Relaxed surfaces of BaCdTl3Ta3O14 (R-3m)

Miller indices refer to the conventional cell with roughly a = 7.5 Å, c = 18.5 Å. A slab's termination, or an adsorbate's site, needn't be the most stable one. Unless it was free, the lattice is the bulk crystal's, which may come from another functional.

A (10-11) slab (4 Ba, 4 Cd, 56 O, 12 Ta and 12 Tl atoms), relaxed in r2SCAN with the first 34 atoms held:
88
Lattice="7.5161 0 0 -0.1232 12.9464 0 0 0 27.9893" pbc="T T F"
Ba 0 0 12.301
Ta 3.758 0 12.301
Tl 1.848 3.237 12.301
Ta 5.606 3.237 12.301
Ta -0.062 6.473 12.301
Ba 3.696 6.473 12.301
Ta 1.787 9.71 12.301
Tl 5.545 9.71 12.301
O 6.474 4.887 12.897
O 2.654 11.36 12.897
O 2.288 1.12 13.089
O 3.895 3.934 13.089
O 5.985 7.593 13.089
O 0.075 10.407 13.089
O 6.128 2.406 13.995
O 0.919 6.446 13.995
O 2.308 8.879 13.995
O 4.616 12.92 13.995
O 1.636 3.358 14.665
O 5.332 9.831 14.665
O 7.318 0.113 14.957
O 3.498 6.587 14.957
Tl 1.848 1.091 15.348
Ta 5.606 1.091 15.348
Tl 3.696 4.327 15.348
Cd 7.455 4.327 15.348
Ta 1.787 7.564 15.348
Tl 5.545 7.564 15.348
Cd 3.635 10.8 15.348
Tl 7.393 10.8 15.348
O 3.895 2.068 15.738
O 0.075 8.541 15.738
O 5.757 5.296 16.03
O 1.938 11.77 16.03
O 0.924 10.62 7.966
O 1.925 0.658 8.155
O 7.31 4.783 8.412
O 4.245 5.824 8.464
O 3.606 11.121 8.625
O 5.68 1.262 8.668
O 2.045 7.588 8.974
Ta 1.75 11.877 9.006
Tl 0.185 1.923 9.135
Tl 1.93 5.368 9.147
Cd 3.678 1.793 9.239
Ta 5.764 5.279 9.333
Cd 0.294 8.91 9.283
Tl 3.741 8.902 9.282
Tl 5.499 11.919 9.272
O 2.038 3.203 9.594
O 5.77 9.533 9.697
O -0.044 12.577 9.736
O 5.071 3.994 10.481
O 2.815 0.022 10.588
O 6.279 6.578 10.557
O 1.487 10.511 10.556
O 1.357 5.357 11.417
O 7.359 2.623 11.452
O 3.553 8.976 11.545
O 5.08 11.767 11.527
O 4.761 1.601 11.685
O 0.843 8.076 11.653
O 6.692 2.366 16.532
O 1.238 5.972 16.527
O 2.678 8.515 16.684
O 5.08 12.823 16.706
O 3.375 4.639 17.615
O 5.108 7.596 17.579
O 7.163 11.199 17.601
O 1.355 1.168 17.673
O 4.545 10.264 17.833
Tl 5.407 5.546 18.2
Tl 1.689 11.812 18.236
Ta 7.292 2.282 18.307
Ta 1.597 5.513 18.314
Ta 3.568 8.705 18.607
Ta 5.369 11.871 18.584
Ba 3.643 2.173 18.682
O 1.189 3.617 18.83
O 5.93 3.535 18.858
O 7.449 6.119 18.942
O 6.36 0.837 19.013
O 2.582 6.914 19.027
O 2.098 9.813 19.139
O 3.583 12.539 19.065
Ba 7.095 8.837 19.221
O 4.632 8.483 20.044
O 6.111 11.16 20.049

A (11-20) slab (3 Ba, 3 Cd, 42 O, 9 Ta and 9 Tl atoms), relaxed in r2SCAN with the first 30 atoms held:
66
Lattice="7.5161 0 0 0.1232 10.5851 0 0 0 27.4682" pbc="T T F"
O 0.199 1.622 11.627
O 7.441 8.963 11.627
Ta 1.91 2.646 11.871
Tl 5.668 2.646 11.871
Tl 1.971 7.939 11.871
Ta 5.729 7.939 11.871
O 3.621 3.67 12.114
O 4.018 6.915 12.114
O 2.777 0.953 12.333
O 4.862 9.632 12.333
Ba 0 0 13.734
Ta 3.758 0 13.734
O 5.228 1.369 13.734
O 1.388 2.942 13.734
O 5.88 4.107 13.734
Cd 0.062 5.293 13.734
Tl 3.82 5.293 13.734
O 1.759 6.478 13.734
O 6.251 7.643 13.734
O 2.411 9.216 13.734
O 2.777 0.953 15.135
O 4.862 9.632 15.135
O 3.621 3.67 15.354
O 4.018 6.915 15.354
Ta 1.91 2.646 15.598
Tl 5.668 2.646 15.598
Tl 1.971 7.939 15.598
Ta 5.729 7.939 15.598
O 0.199 1.622 15.841
O 7.441 8.963 15.841
O 4.006 2.722 7.544
O 0.626 2.134 7.618
Tl 6.112 2.653 8.298
Ta 2.271 2.812 8.281
O 6.766 5.392 8.4
O 1.912 4.534 8.694
O 5.904 0.715 9.439
Ba 4.213 5.895 9.532
Ta 0.268 5.451 9.934
O 2.472 2.072 9.956
O 1.568 6.788 10.031
Tl 0.354 10.49 10.017
O 5.921 3.772 10.105
O 5.136 8.272 10.067
O 2.196 9.593 10.122
Cd 4.196 10.276 10.071
O 0.963 4.186 11.234
O 6.61 6.256 11.221
O 0.963 4.186 16.234
O 6.61 6.256 16.247
O 2.196 9.593 17.346
O 5.921 3.772 17.363
O 1.568 6.788 17.437
O 5.136 8.272 17.401
Cd 4.196 10.276 17.397
O 2.472 2.072 17.513
Ta 0.268 5.451 17.534
Tl 0.354 10.49 17.451
Ba 4.213 5.895 17.936
O 5.904 0.715 18.029
O 1.912 4.534 18.774
O 6.766 5.392 19.068
Tl 6.112 2.653 19.17
Ta 2.271 2.812 19.188
O 0.626 2.134 19.85
O 4.006 2.722 19.925

A (11-20) slab (5 Ba, 5 Cd, 70 O, 15 Ta and 15 Tl atoms), relaxed in r2SCAN with the first 34 atoms held:
110
Lattice="7.5161 0 0 0.1232 10.5851 0 0 0 34.9225" pbc="T T F"
O 2.777 0.953 15.135
O 4.862 9.632 15.135
O 3.621 3.67 15.354
O 4.018 6.915 15.354
Ta 1.91 2.646 15.598
Tl 5.668 2.646 15.598
Tl 1.971 7.939 15.598
Ta 5.729 7.939 15.598
O 0.199 1.622 15.841
O 7.441 8.963 15.841
O 1.042 4.339 16.061
O 6.597 6.246 16.061
Tl 0 0 17.461
Cd 3.758 0 17.461
O 5.455 1.185 17.461
O 2.431 2.35 17.461
O 6.108 3.923 17.461
Ta 0.062 5.293 17.461
Ba 3.82 5.293 17.461
O 1.531 6.662 17.461
O 5.208 8.235 17.461
O 2.184 9.4 17.461
O 1.042 4.339 18.862
O 6.597 6.246 18.862
O 0.199 1.622 19.081
O 7.441 8.963 19.081
Ta 1.91 2.646 19.325
Tl 5.668 2.646 19.325
Tl 1.971 7.939 19.325
Ta 5.729 7.939 19.325
O 3.621 3.67 19.568
O 4.018 6.915 19.568
O 2.777 0.953 19.788
O 4.862 9.632 19.788
O 4.061 2.685 7.572
O 0.707 2.021 7.697
Ta 2.336 2.742 8.315
Tl 6.177 2.681 8.38
O 6.763 5.018 8.357
O 1.944 4.471 8.706
O 5.957 0.653 9.323
Ba 4.173 5.806 9.512
Ta 0.269 5.352 9.908
O 2.561 2.021 9.999
O 1.543 6.715 9.974
O 5.07 8.35 10.017
Tl 0.393 10.504 9.992
Cd 4.199 10.448 10.128
O 2.232 9.602 10.177
O 5.782 3.705 10.256
O 6.549 6.267 11.054
O 0.874 4.141 11.21
O 0.226 1.564 11.61
O 7.493 8.843 11.618
Ta 5.741 7.962 11.714
Tl 2.025 7.917 11.801
Ta 1.887 2.624 11.915
O 4.024 6.889 12.026
Tl 5.626 2.81 12.1
O 3.45 3.807 12.092
O 4.97 9.704 12.345
O 2.883 1.018 12.357
O 5.247 1.435 13.749
O 1.348 2.935 13.719
Tl 3.761 5.353 13.687
O 1.743 6.529 13.737
O 6.18 7.583 13.709
O 2.451 9.226 13.698
Ba 7.583 10.534 13.685
Ta 3.866 10.555 13.738
O 5.844 4.212 13.831
Cd 7.498 5.45 13.86
O 5.844 4.212 21.091
Cd 7.498 5.45 21.062
O 5.247 1.435 21.174
O 1.348 2.935 21.203
Tl 3.761 5.353 21.236
O 1.743 6.529 21.186
O 6.18 7.583 21.213
O 2.451 9.226 21.224
Ba 7.583 10.534 21.237
Ta 3.866 10.555 21.185
O 2.883 1.018 22.566
O 4.97 9.704 22.577
Tl 5.626 2.81 22.823
O 3.45 3.807 22.831
O 4.024 6.889 22.897
Ta 1.887 2.624 23.007
Tl 2.025 7.917 23.122
Ta 5.741 7.962 23.209
O 0.226 1.564 23.312
O 7.493 8.843 23.304
O 0.874 4.141 23.713
O 6.549 6.267 23.869
O 5.782 3.705 24.667
O 2.232 9.602 24.746
Cd 4.199 10.448 24.794
O 2.561 2.021 24.923
O 1.543 6.715 24.948
O 5.07 8.35 24.905
Tl 0.393 10.504 24.931
Ta 0.269 5.352 25.015
Ba 4.173 5.806 25.41
O 5.957 0.653 25.599
O 1.944 4.471 26.216
Tl 6.177 2.681 26.543
Ta 2.336 2.742 26.607
O 6.763 5.018 26.566
O 0.707 2.021 27.226
O 4.061 2.685 27.351
